Relaxed structures from a DFT study of an O vacancy holding one H in amorphous In-Ga oxide (In:Ga = 1:2)

They can include metastable forms and reference structures, such as a clean host or a free molecule. Learned potentials proposed many of the starting structures, and made any amorphous part.

A periodic cell (Ga48HIn24O107, charge -1), relaxed in HSE06:
180
Lattice="13.1035 0 0 0 13.1035 0 0 0 13.1035" pbc="T T T"
O 3.327 2.902 0.007
O 3.107 10.056 0.15
In 9.215 10.307 0.052
O 5.36 1.306 0.227
Ga 4.566 6.092 0.187
O 0.703 8.321 0.458
O 6.561 6.505 0.762
O 0.549 11.226 0.858
O 8.621 8.594 0.969
O 10.757 0.71 1.106
Ga 3.402 1.389 1.076
O 6.05 3.617 1.193
O 5.75 9.496 1.155
O 8.59 2.836 1.271
In 7.852 4.89 1.336
O 9.781 5.931 1.325
H 3.309 7.925 1.29
Ga 11.693 5.293 1.504
Ga 6.949 8.143 1.538
O 11.075 10.022 1.465
In 6.885 1.676 1.618
Ga 0.42 3.095 1.627
O 9.025 11.664 1.615
O 11.595 3.381 1.726
Ga 4.025 9.379 1.769
Ga 10.174 2.284 1.995
O 4.301 5.567 1.956
In 10.28 8.019 2.031
O 1.725 1.931 2.095
O 0.404 4.8 2.321
O 12.038 6.951 2.343
Ga 0.519 7.899 2.278
In 10.974 11.987 2.303
O 6.834 12.965 2.585
O 4.138 0.956 2.67
Ga 5.327 3.976 2.868
In 1.169 11.17 2.865
O 3.085 10.27 3.022
Ga 3.524 6.685 3.162
O 1.735 6.891 3.232
Ga 8.102 11.831 3.171
O 7.452 7.861 3.284
O 0.179 9.374 3.321
O 4.579 8.222 3.365
O 12.614 12.488 3.377
O 6.922 4.966 3.49
Ga 2.763 1.627 3.738
O 6.486 2.423 3.722
O 3.757 3.41 3.695
O 9.643 2.279 3.765
O 2.037 12.742 3.934
O 10.109 8.65 4.045
In 5.596 0.454 4.148
Ga 0.549 5.499 4.05
O 9.713 12.304 4.13
O 7.514 10.443 4.214
In 6.239 6.773 4.538
Ga 4.168 9.626 4.576
O 4.329 6.006 4.71
Ga 8.381 8.822 4.715
Ga 0.357 0.178 4.85
In 8.043 3.523 4.795
O 4.887 11.4 4.8
O 1.316 1.863 4.888
In 11.994 8.899 4.901
O 12.461 4.121 4.95
O 12.794 6.843 5.058
In 10.174 1.041 5.301
Ga 3.629 4.387 5.254
O 1.817 4.745 5.312
O 9.756 5.114 5.261
O 3.959 0.965 5.362
O 7.088 12.841 5.484
O 11.585 10.83 5.692
Ga 6.475 11.011 5.743
In 3.003 12.071 5.69
Ga 0.749 3.292 5.822
O 7.788 7.399 5.822
O 5.635 9.03 5.763
O 2.763 9.868 5.762
Ga 9.863 11.32 5.785
O 12.129 1.009 5.948
Ga 11.351 4.86 6.196
O 0.943 12.204 6.258
O 8.715 2.185 6.377
O 8.825 9.944 6.366
O 4.608 3.64 6.528
Ga 8.733 5.984 6.507
O 7.338 4.768 6.56
Ga 0.36 7.129 6.783
O 12.795 8.814 6.842
O 9.501 12.771 6.841
Ga 4.538 1.858 6.867
Ga 7.724 0.57 7.048
O 2.139 7.425 7.262
O 5.152 6.5 7.418
Ga 2.646 9.235 7.447
In 12.896 10.885 7.357
O 12.595 5.689 7.498
Ga 5.762 8.318 7.465
O 6.041 1.181 7.639
O 0.501 2.874 7.582
O 10.749 3.849 7.612
O 6.619 11.068 7.602
O 3.597 12.055 7.636
Ga 12.719 1.276 7.736
O 9.705 6.253 8.012
Ga 6.282 5.067 8.052
Ga 3.408 6.338 8.051
O 3.206 1.701 8.157
Ga 9.589 2.509 8.183
O 2.578 4.732 8.194
Ga 8.291 10.106 8.19
O 4.225 8.976 8.379
O 11.096 1.384 8.547
O 7.24 8.6 8.472
O 1.455 10.129 8.527
O 0.68 0.06 8.744
Ga 2.618 0.078 8.788
O 8.391 1.179 8.778
In 0.605 4.553 8.934
O 5.636 3.69 9.017
In 5.047 11.345 9.018
O 11.699 11.294 9.024
O 9.818 9.096 9.067
Ga 10.529 4.931 9.2
In 3.652 3.303 9.381
O 7.112 5.98 9.446
O 8.758 11.461 9.389
In 8.716 7.394 9.474
In 10.294 12.874 9.466
In 6.516 1.839 9.657
O 9.199 3.676 9.669
O 3.708 6.653 9.849
O 12.077 4.077 10.115
Ga 11.022 9.944 10.095
O 3.469 12.311 10.152
O 6.271 12.841 10.21
O 0.79 6.326 10.256
Ga 1.176 9.847 10.281
Ga 4.267 8.387 10.457
Ga 0.416 0.032 10.641
O 10.472 6.275 10.57
O 5.256 9.912 10.552
O 2.199 4.071 10.729
O 1.644 1.348 10.767
O 4.615 2.039 10.836
O 12.643 9.049 10.763
Ga 7.843 12.15 10.841
Ga 2.432 5.918 10.983
O 2.444 8.751 11.023
O 11.822 0.288 11.154
O 9.195 0.205 11.346
O 1.012 11.423 11.287
In 12.314 6.925 11.398
O 7.133 2.61 11.546
Ga 8.758 3.404 11.459
In 6.648 6.231 11.46
O 8.252 7.589 11.511
In 4.589 0.039 11.731
O 10.753 10.633 11.795
Ga 11.991 3.677 11.913
Ga 1.949 2.66 11.952
O 5.134 4.841 12.02
O 5.018 7.572 12.021
O 10.408 2.715 12.114
O 7.604 10.873 12.085
O 8.438 5.032 12.303
Ga 10.573 0.85 12.368
Ga 5.296 3.01 12.411
Ga 9.586 6.629 12.384
In 5.548 10.712 12.514
O 2.705 6.43 12.709
O 0.329 2.91 12.834
O 12.034 5.3 12.773
O 10.994 7.855 12.768
Ga 2.428 8.298 12.856
In 12.345 9.806 12.947
Ga 2.014 11.541 12.899
O 2.803 0.037 13.072

A periodic cell (Ga48HIn24O107, charge +1), relaxed in r2SCAN:
180
Lattice="13.1035 0 0 0 13.1035 0 0 0 13.1035" pbc="T T T"
O 3.391 2.651 0.012
O 5.604 1.148 0.06
O 3.134 9.827 0.066
In 9.359 10.27 0.099
O 3.205 12.757 0.131
Ga 4.659 6.132 0.351
O 6.571 6.445 0.758
O 0.781 11.202 0.945
O 8.548 8.588 1.019
O 5.953 9.498 0.956
O 10.858 0.719 1.117
Ga 3.271 1.213 1.141
O 6.142 3.49 1.127
O 8.681 2.81 1.192
In 7.942 4.876 1.345
O 11.167 10.083 1.398
In 7.016 1.576 1.532
H 1.813 8.295 1.45
Ga 4.217 9.415 1.518
O 9.096 11.743 1.543
Ga 11.732 5.299 1.564
Ga 6.9 8.045 1.64
Ga 0.447 3.073 1.654
O 11.669 3.366 1.728
O 9.858 5.79 1.719
O 4.229 7.582 1.745
O 4.174 5.054 1.856
In 10.337 7.923 1.895
Ga 10.243 2.29 1.977
O 1.706 1.829 2.115
O 12.209 7.045 2.221
O 0.476 4.779 2.364
In 11.028 12.017 2.351
Ga 0.725 7.871 2.48
O 6.817 12.917 2.564
O 4.18 0.986 2.674
Ga 5.347 3.817 2.813
Ga 3.463 6.361 2.919
O 3.416 10.007 3.039
In 1.296 11.082 2.971
Ga 8.134 11.813 3.071
O 6.957 4.903 3.394
O 7.184 7.833 3.393
O 12.702 12.438 3.409
O 1.799 6.766 3.534
O 0.265 9.352 3.479
O 9.672 2.265 3.732
O 6.529 2.383 3.664
Ga 2.835 1.663 3.798
O 3.805 3.342 3.833
O 10.032 8.675 3.919
O 2.152 12.662 3.973
Ga 0.574 5.399 4.139
O 7.427 10.452 4.072
O 9.701 12.33 4.117
In 5.638 0.472 4.15
O 4.344 6.026 4.542
Ga 8.296 8.838 4.586
In 8.126 3.521 4.665
Ga 4.239 9.774 4.679
In 6.329 6.521 4.751
Ga 0.384 0.174 4.862
O 1.359 1.818 4.907
In 11.886 8.849 4.875
O 12.518 4.016 4.984
O 4.987 11.476 4.966
O 12.616 6.7 5.11
O 9.792 5.065 5.184
In 10.206 1.099 5.32
Ga 3.673 4.45 5.291
O 4.013 1.014 5.418
O 1.854 4.687 5.431
O 5.469 8.703 5.542
O 7.2 12.973 5.487
O 11.503 10.792 5.68
Ga 6.705 11.177 5.737
O 2.755 9.988 5.765
Ga 9.831 11.397 5.793
In 3.031 12.171 5.822
Ga 0.797 3.218 5.913
O 7.897 7.504 5.853
O 12.152 1.016 5.979
Ga 11.41 4.906 6.142
O 7.235 4.944 6.265
O 8.546 10.183 6.285
O 0.94 12.283 6.331
O 8.734 2.284 6.389
Ga 8.806 6.008 6.388
O 4.714 3.731 6.594
Ga 0.293 7.123 6.796
O 12.799 8.826 6.771
Ga 4.564 1.905 6.932
O 9.534 12.846 6.887
Ga 7.775 0.704 7.067
O 2.081 7.437 7.236
O 5.052 6.476 7.298
Ga 5.653 8.303 7.35
In 12.854 10.896 7.315
Ga 2.551 9.249 7.401
O 10.803 3.885 7.577
O 12.587 5.691 7.567
O 6.497 11.093 7.586
O 6.075 1.228 7.698
O 0.545 2.821 7.671
Ga 12.723 1.24 7.786
Ga 6.157 4.984 7.798
O 3.595 12.149 7.759
O 9.773 6.289 7.879
Ga 3.329 6.33 8.019
O 3.243 1.727 8.245
Ga 9.66 2.581 8.211
O 2.562 4.699 8.174
Ga 8.14 10.193 8.182
O 4.158 8.967 8.321
O 7.076 8.651 8.415
O 1.439 10.22 8.483
O 11.123 1.431 8.628
O 8.432 1.254 8.816
O 0.698 0.083 8.866
Ga 2.611 0.118 8.93
O 9.64 9.187 8.91
O 11.59 11.366 8.916
In 0.605 4.558 8.982
O 5.693 3.774 9.063
Ga 10.594 5.018 9.137
In 5.036 11.376 9.056
O 7.126 5.932 9.16
In 8.628 7.411 9.218
In 3.699 3.392 9.403
O 8.606 11.543 9.399
In 10.208 12.908 9.452
In 6.57 1.899 9.702
O 9.242 3.78 9.653
O 3.717 6.579 9.812
Ga 10.955 9.93 9.909
O 12.046 4.13 10.139
O 12.468 8.891 10.178
Ga 1.022 9.685 10.166
O 0.806 6.28 10.33
Ga 4.184 8.401 10.278
O 3.436 12.225 10.289
O 10.405 6.434 10.439
O 6.207 12.845 10.365
O 5.242 9.921 10.53
Ga 0.374 13.059 10.724
O 4.661 2.122 10.818
O 2.214 4.027 10.773
O 2.433 8.749 10.856
Ga 7.81 12.165 10.948
Ga 2.454 5.896 11.03
O 1.753 1.096 11.059
In 6.519 5.886 11.123
O 11.784 0.21 11.207
O 7.956 7.649 11.288
O 9.142 0.246 11.408
Ga 8.858 3.463 11.448
In 12.294 7.063 11.441
O 0.88 11.245 11.356
O 7.173 2.807 11.508
In 4.539 0.188 11.661
O 5.183 7.543 11.744
O 10.767 10.585 11.66
Ga 12.014 3.764 11.948
Ga 1.961 2.64 11.982
In 6.501 9.15 11.988
O 10.458 2.735 12.108
O 5.024 4.822 12.067
Ga 9.425 6.754 12.072
O 7.69 10.8 12.116
O 8.467 5.142 12.255
Ga 10.565 0.869 12.397
Ga 5.346 2.982 12.493
O 0.367 8.388 12.648
O 2.813 6.527 12.716
Ga 2.183 8.266 12.71
O 0.365 2.965 12.846
O 11.988 5.378 12.799
O 10.685 7.861 12.754
Ga 2.136 11.378 12.817
In 12.441 10.148 12.855

A periodic cell (Ga48HIn24O107, charge +1), relaxed in HSE06:
180
Lattice="13.1035 0 0 0 13.1035 0 0 0 13.1035" pbc="T T T"
O 5.635 1.157 0.05
O 3.401 2.628 0.012
O 3.133 9.825 0.073
In 9.36 10.278 0.105
O 3.21 12.764 0.121
Ga 4.66 6.119 0.363
O 6.579 6.442 0.755
O 5.951 9.483 0.927
O 0.792 11.2 0.947
O 8.567 8.601 1.031
O 10.834 0.717 1.114
O 6.152 3.494 1.133
Ga 3.251 1.206 1.152
O 8.675 2.811 1.21
In 7.951 4.876 1.348
O 11.171 10.104 1.395
In 7.014 1.585 1.537
H 1.81 8.308 1.456
Ga 4.223 9.404 1.515
Ga 0.442 3.079 1.649
Ga 11.728 5.298 1.561
Ga 6.914 8.047 1.615
O 9.094 11.729 1.556
O 11.666 3.359 1.718
O 9.859 5.789 1.732
O 4.231 7.573 1.733
O 4.185 5.052 1.865
In 10.345 7.917 1.887
Ga 10.242 2.291 1.98
O 1.7 1.839 2.12
O 12.212 7.049 2.202
In 11.019 12.026 2.349
O 0.45 4.774 2.375
Ga 0.727 7.861 2.489
O 6.83 12.939 2.578
O 4.158 0.953 2.682
Ga 5.361 3.818 2.816
Ga 3.479 6.364 2.92
O 3.437 9.992 3.04
In 1.28 11.075 2.969
Ga 8.134 11.823 3.08
O 6.978 4.898 3.399
O 7.158 7.852 3.375
O 12.69 12.429 3.41
O 1.811 6.748 3.514
O 0.271 9.347 3.483
O 9.681 2.272 3.74
O 6.529 2.385 3.667
Ga 2.838 1.661 3.805
O 3.819 3.327 3.823
O 10.039 8.668 3.905
O 2.134 12.628 3.988
Ga 0.579 5.397 4.141
O 7.444 10.462 4.087
O 9.701 12.341 4.116
In 5.634 0.473 4.15
O 4.37 6.008 4.53
Ga 8.298 8.835 4.553
In 8.129 3.519 4.667
In 6.344 6.523 4.736
Ga 4.246 9.772 4.682
Ga 0.38 0.154 4.869
O 1.362 1.797 4.912
In 11.883 8.859 4.863
O 12.526 4.02 4.996
O 4.99 11.468 4.973
O 12.646 6.721 5.081
O 9.797 5.054 5.209
In 10.21 1.108 5.321
Ga 3.683 4.439 5.276
O 4.014 0.998 5.42
O 1.865 4.665 5.409
O 5.456 8.679 5.541
O 7.181 12.976 5.498
O 11.482 10.782 5.687
O 7.921 7.497 5.807
O 2.768 9.984 5.774
Ga 6.705 11.182 5.751
Ga 9.818 11.409 5.792
In 3.024 12.156 5.825
Ga 0.804 3.207 5.904
O 12.151 1.015 5.978
Ga 11.406 4.875 6.158
O 7.23 4.963 6.274
O 8.538 10.205 6.301
O 0.926 12.261 6.337
O 8.736 2.294 6.381
Ga 8.806 6.012 6.389
O 4.696 3.716 6.583
Ga 0.285 7.127 6.773
O 12.772 8.82 6.758
Ga 4.564 1.901 6.93
O 9.527 12.869 6.865
Ga 7.775 0.727 7.059
O 2.065 7.433 7.233
O 5.042 6.472 7.317
Ga 5.637 8.303 7.348
In 12.836 10.877 7.311
Ga 2.542 9.241 7.403
O 12.582 5.694 7.544
O 10.799 3.883 7.598
O 6.466 11.053 7.591
O 6.072 1.22 7.701
O 0.533 2.829 7.662
Ga 12.72 1.246 7.787
Ga 6.164 5.005 7.816
O 3.579 12.144 7.761
O 9.746 6.281 7.898
Ga 3.317 6.338 8.025
O 3.249 1.731 8.247
Ga 9.662 2.577 8.227
O 2.546 4.71 8.193
Ga 8.13 10.185 8.184
O 4.138 8.933 8.317
O 7.085 8.625 8.383
O 1.414 10.196 8.478
O 11.116 1.412 8.622
O 8.422 1.271 8.809
O 0.701 0.106 8.875
Ga 2.608 0.127 8.923
O 11.576 11.351 8.911
O 5.68 3.759 9.03
In 0.59 4.574 8.97
O 9.612 9.189 8.96
Ga 10.584 5.02 9.15
In 5.04 11.419 9.061
O 7.118 5.925 9.197
In 8.614 7.408 9.227
In 3.695 3.395 9.393
O 8.59 11.564 9.373
In 10.212 12.897 9.45
In 6.565 1.91 9.695
O 9.249 3.777 9.664
O 3.694 6.587 9.815
Ga 10.956 9.922 9.923
O 12.051 4.133 10.136
O 12.469 8.889 10.188
Ga 1.017 9.688 10.173
Ga 4.178 8.406 10.265
O 3.457 12.269 10.283
O 0.792 6.263 10.35
O 10.412 6.435 10.444
O 6.209 12.859 10.378
O 5.242 9.929 10.495
Ga 0.382 13.065 10.731
O 4.67 2.142 10.817
O 2.238 4.027 10.779
O 2.435 8.763 10.857
Ga 7.813 12.169 10.936
Ga 2.449 5.892 11.029
O 1.746 1.104 11.08
O 11.793 0.207 11.211
In 6.526 5.916 11.155
O 7.958 7.653 11.298
O 9.162 0.229 11.393
O 0.896 11.252 11.359
O 7.179 2.811 11.494
Ga 8.859 3.471 11.452
In 12.296 7.067 11.454
In 4.538 0.223 11.665
O 5.195 7.564 11.714
O 10.779 10.566 11.678
Ga 12.017 3.769 11.944
Ga 1.97 2.649 11.986
In 6.49 9.174 11.96
O 10.46 2.736 12.105
O 5.049 4.83 12.082
Ga 9.43 6.754 12.064
O 7.711 10.789 12.09
O 8.478 5.145 12.264
Ga 10.57 0.872 12.389
Ga 5.365 2.986 12.491
O 0.374 8.401 12.64
O 2.826 6.535 12.705
Ga 2.188 8.268 12.702
O 0.376 2.989 12.844
O 11.982 5.376 12.799
O 10.689 7.844 12.762
Ga 2.145 11.378 12.823
In 12.449 10.148 12.871

A periodic cell (Ga48HIn24O107, charge +1), relaxed in r2SCAN:
180
Lattice="13.1035 0 0 0 13.1035 0 0 0 13.1035" pbc="T T T"
In 9.319 10.301 0.139
O 5.322 1.142 0.154
Ga 4.675 5.875 0.313
O 0.687 8.214 0.363
O 0.689 11.212 0.716
O 6.447 6.515 0.804
O 5.814 9.409 0.856
Ga 4.025 9.862 0.851
O 8.477 8.614 1.045
O 10.832 0.717 1.09
Ga 3.323 1.491 1.083
O 5.99 3.516 1.135
O 8.578 2.796 1.221
O 9.715 5.914 1.238
In 7.798 4.853 1.271
In 6.892 1.568 1.524
Ga 11.685 5.285 1.495
O 11.126 10.03 1.462
Ga 0.415 3.096 1.6
O 9.061 11.744 1.586
O 11.584 3.391 1.717
Ga 6.797 8.121 1.738
Ga 10.179 2.266 1.952
In 10.233 7.989 1.985
O 4.307 5.447 2.075
O 1.728 1.974 2.153
Ga 0.532 7.847 2.213
O 0.414 4.814 2.274
O 12.011 6.953 2.31
In 10.982 12.02 2.326
O 3.106 10.375 2.463
O 6.805 12.859 2.505
O 4.146 0.969 2.604
In 1.149 11.212 2.763
Ga 5.342 3.824 2.873
H 3.133 9.478 2.852
Ga 8.109 11.783 3.138
Ga 3.604 6.699 3.222
O 1.788 6.87 3.171
O 0.261 9.36 3.249
O 4.431 8.336 3.272
O 12.658 12.522 3.329
O 7.006 4.814 3.393
O 7.325 7.734 3.432
O 9.671 2.186 3.733
O 6.505 2.316 3.652
Ga 2.803 1.591 3.769
O 3.808 3.336 3.801
O 2.11 12.71 3.868
Ga 0.603 5.469 4.014
O 10.081 8.62 4.02
In 5.613 0.358 4.084
O 7.513 10.365 4.122
O 9.704 12.263 4.141
In 8.127 3.391 4.691
Ga 8.353 8.758 4.727
Ga 4.491 9.457 4.702
Ga 0.414 0.131 4.845
O 4.415 6.014 4.771
In 6.455 6.374 4.75
In 12.024 8.868 4.826
O 4.973 11.295 4.762
O 12.533 4.061 4.92
O 1.398 1.79 4.982
O 12.81 6.802 5.005
O 9.807 5.011 5.233
O 4.025 0.895 5.338
In 10.177 0.975 5.325
Ga 3.687 4.395 5.303
O 1.878 4.742 5.306
O 7.14 12.811 5.444
In 3.067 11.958 5.619
O 2.915 9.745 5.656
O 11.557 10.773 5.667
Ga 0.829 3.278 5.836
Ga 6.624 10.982 5.769
Ga 9.849 11.27 5.789
O 12.148 0.912 5.926
O 7.913 7.367 5.941
O 5.853 9.051 5.904
O 0.992 11.99 6.097
Ga 11.419 4.778 6.181
O 7.277 4.813 6.311
O 8.69 2.125 6.383
O 8.658 10.003 6.363
Ga 8.841 5.889 6.512
O 4.751 3.647 6.562
Ga 0.354 7.088 6.743
Ga 4.575 1.815 6.834
O 12.843 8.796 6.776
O 9.503 12.699 6.899
Ga 7.703 0.452 7.089
O 2.139 7.386 7.205
In 12.888 10.873 7.343
O 5.118 6.46 7.405
Ga 2.625 9.194 7.37
O 12.639 5.634 7.484
O 0.481 2.876 7.584
O 10.728 3.811 7.596
Ga 5.803 8.227 7.554
O 3.58 12.014 7.603
O 6.032 1.124 7.687
Ga 12.685 1.294 7.691
O 6.696 11.256 7.655
Ga 6.176 4.905 7.834
O 9.823 6.221 7.99
Ga 3.355 6.293 8.045
O 3.201 1.693 8.066
O 2.581 4.656 8.121
Ga 9.561 2.475 8.169
Ga 8.27 10.159 8.244
O 4.212 8.944 8.356
O 11.074 1.371 8.52
O 1.473 10.086 8.497
O 7.195 8.675 8.632
O 0.64 13.067 8.555
Ga 2.584 0.083 8.717
O 8.375 1.121 8.81
In 0.632 4.526 8.989
O 9.824 9.12 9.033
O 11.682 11.304 9.009
In 5.05 11.388 9.002
O 5.646 3.725 9.107
O 7.211 5.905 9.117
Ga 10.536 4.883 9.213
In 3.615 3.256 9.37
In 8.768 7.378 9.378
O 8.728 11.435 9.52
In 10.233 12.875 9.456
In 6.493 1.795 9.694
O 9.176 3.638 9.666
O 3.584 6.647 9.831
O 12.051 4.079 10.118
Ga 11.022 9.965 10.097
O 3.435 12.335 10.118
Ga 4.167 8.437 10.299
Ga 1.186 9.855 10.266
Ga 0.314 0.057 10.441
O 1.488 1.456 10.448
O 0.8 6.296 10.374
O 6.206 12.797 10.414
O 5.227 9.975 10.545
O 10.391 6.283 10.592
O 4.56 1.987 10.81
O 2.195 4.023 10.751
O 12.643 9.054 10.76
Ga 7.824 12.146 10.969
O 11.757 0.298 11.076
Ga 2.452 5.849 11.085
In 6.581 5.885 11.063
O 2.477 8.857 11.109
O 0.952 11.505 11.155
O 9.128 0.247 11.425
O 8.083 7.583 11.431
Ga 8.764 3.335 11.467
In 12.287 6.948 11.456
O 7.104 2.59 11.566
O 5.275 7.518 11.568
In 4.505 13.055 11.735
O 10.78 10.672 11.797
Ga 1.969 2.444 11.918
Ga 12.024 3.661 11.916
In 6.564 9.101 11.925
O 5.108 4.77 11.988
O 10.417 2.719 12.13
O 8.326 5.026 12.205
O 7.651 10.807 12.163
Ga 10.581 0.843 12.366
Ga 5.232 2.92 12.396
Ga 9.486 6.619 12.353
Ga 1.97 11.884 12.696
O 2.454 0.559 12.802
O 0.347 2.845 12.813
O 12.036 5.294 12.772
O 2.943 6.441 12.767
O 10.842 7.898 12.757
In 12.411 9.835 12.912
O 3.73 11.374 12.916
Ga 2.53 8.277 12.955
O 3.347 2.99 13.091

A periodic cell (Ga48HIn24O107, charge +1), relaxed in HSE06:
180
Lattice="13.1035 0 0 0 13.1035 0 0 0 13.1035" pbc="T T T"
In 9.322 10.302 0.137
O 5.344 1.155 0.158
Ga 4.675 5.863 0.324
O 0.702 8.226 0.382
O 0.711 11.204 0.705
O 6.459 6.503 0.792
O 5.829 9.397 0.826
Ga 4.044 9.88 0.819
O 8.506 8.612 1.043
O 10.804 0.704 1.085
Ga 3.317 1.497 1.094
O 5.999 3.527 1.146
O 8.57 2.791 1.233
O 9.713 5.913 1.24
In 7.807 4.846 1.266
In 6.883 1.583 1.543
Ga 11.682 5.278 1.491
O 11.134 10.035 1.454
Ga 0.41 3.093 1.598
O 9.06 11.713 1.601
O 11.578 3.38 1.705
Ga 6.824 8.114 1.699
Ga 10.173 2.262 1.95
In 10.256 7.992 1.972
O 4.325 5.473 2.089
O 1.728 1.981 2.157
Ga 0.537 7.84 2.223
O 0.389 4.798 2.283
O 12.013 6.949 2.295
In 10.979 12.014 2.324
O 3.12 10.402 2.41
O 6.819 12.885 2.53
O 4.137 0.956 2.61
H 3.239 9.523 2.832
In 1.164 11.193 2.752
Ga 5.355 3.836 2.879
Ga 8.11 11.791 3.146
Ga 3.597 6.711 3.234
O 1.781 6.838 3.159
O 4.332 8.38 3.296
O 0.263 9.353 3.255
O 12.661 12.488 3.319
O 7.027 4.818 3.397
O 7.268 7.772 3.422
O 9.674 2.195 3.732
O 6.507 2.326 3.661
Ga 2.802 1.581 3.773
O 3.819 3.334 3.787
O 2.099 12.683 3.886
Ga 0.599 5.461 4.016
O 10.079 8.617 4.001
In 5.607 0.366 4.093
O 7.524 10.387 4.149
O 9.706 12.274 4.135
In 8.135 3.4 4.688
In 6.47 6.378 4.739
Ga 8.351 8.765 4.707
Ga 4.469 9.456 4.746
Ga 0.406 0.11 4.839
O 4.435 6.013 4.762
In 12.014 8.871 4.816
O 4.957 11.288 4.79
O 12.539 4.062 4.931
O 1.391 1.776 4.972
O 12.814 6.806 4.992
O 4.023 0.894 5.343
In 10.181 0.984 5.314
Ga 3.694 4.394 5.284
O 1.883 4.722 5.291
O 9.81 4.994 5.251
O 7.113 12.816 5.464
In 3.05 11.963 5.645
O 2.901 9.762 5.693
O 11.533 10.758 5.672
Ga 0.833 3.265 5.826
Ga 6.606 10.986 5.781
Ga 9.833 11.281 5.788
O 12.144 0.917 5.911
O 7.942 7.357 5.89
O 5.843 9.018 5.902
O 0.971 11.998 6.12
Ga 11.421 4.761 6.19
O 7.273 4.831 6.322
O 8.7 2.144 6.37
O 8.665 10.006 6.374
O 4.732 3.641 6.548
Ga 8.844 5.891 6.51
Ga 0.343 7.086 6.728
Ga 4.571 1.821 6.839
O 12.83 8.789 6.756
O 9.491 12.728 6.866
Ga 7.714 0.511 7.065
O 2.122 7.375 7.208
In 12.871 10.851 7.332
O 5.11 6.458 7.435
Ga 2.599 9.18 7.387
O 12.632 5.638 7.48
O 0.472 2.876 7.572
O 10.732 3.809 7.608
Ga 5.779 8.235 7.565
O 3.563 12.033 7.62
O 6.031 1.125 7.684
Ga 12.684 1.289 7.68
O 6.643 11.179 7.66
Ga 6.186 4.924 7.855
O 9.805 6.214 8
O 3.208 1.706 8.08
O 2.569 4.664 8.148
Ga 3.345 6.297 8.059
Ga 9.574 2.474 8.18
Ga 8.253 10.141 8.242
O 4.182 8.915 8.359
O 11.072 1.351 8.509
O 1.441 10.068 8.5
O 7.202 8.638 8.614
O 0.641 13.093 8.571
Ga 2.58 0.106 8.733
O 8.369 1.145 8.796
In 0.624 4.53 8.979
O 11.671 11.285 8.998
In 5.04 11.416 9.009
O 5.637 3.705 9.076
O 9.799 9.117 9.081
Ga 10.538 4.885 9.216
O 7.213 5.885 9.16
In 3.619 3.265 9.374
In 8.762 7.366 9.39
O 8.714 11.46 9.47
In 10.244 12.864 9.453
In 6.49 1.798 9.687
O 9.195 3.638 9.672
O 3.56 6.651 9.842
O 12.059 4.083 10.117
Ga 11.027 9.956 10.108
O 3.454 12.37 10.123
Ga 4.156 8.436 10.296
Ga 1.179 9.86 10.273
Ga 0.32 0.067 10.449
O 0.786 6.277 10.395
O 6.21 12.806 10.421
O 1.502 1.45 10.473
O 5.23 9.97 10.51
O 10.394 6.281 10.595
O 4.572 2 10.813
O 2.211 4.02 10.759
O 12.645 9.052 10.775
Ga 7.829 12.142 10.942
O 11.761 0.292 11.075
Ga 2.443 5.844 11.091
In 6.594 5.903 11.1
O 2.473 8.864 11.106
O 0.969 11.516 11.148
O 9.146 0.222 11.403
O 8.085 7.578 11.442
O 7.112 2.596 11.547
Ga 8.768 3.34 11.461
In 12.278 6.939 11.455
O 5.286 7.53 11.544
In 4.513 13.083 11.74
O 10.789 10.652 11.809
Ga 1.978 2.454 11.926
Ga 12.024 3.659 11.914
In 6.558 9.113 11.892
O 5.13 4.772 12.002
O 10.419 2.712 12.122
O 7.683 10.784 12.118
O 8.339 5.023 12.213
Ga 10.58 0.839 12.357
Ga 5.245 2.921 12.395
Ga 9.491 6.616 12.359
Ga 1.987 11.885 12.688
O 2.467 0.556 12.819
O 0.353 2.855 12.812
O 12.026 5.287 12.769
O 2.956 6.442 12.763
O 10.855 7.881 12.757
In 12.421 9.83 12.923
O 3.751 11.381 12.875
Ga 2.536 8.278 12.951
O 3.359 2.983 13.096
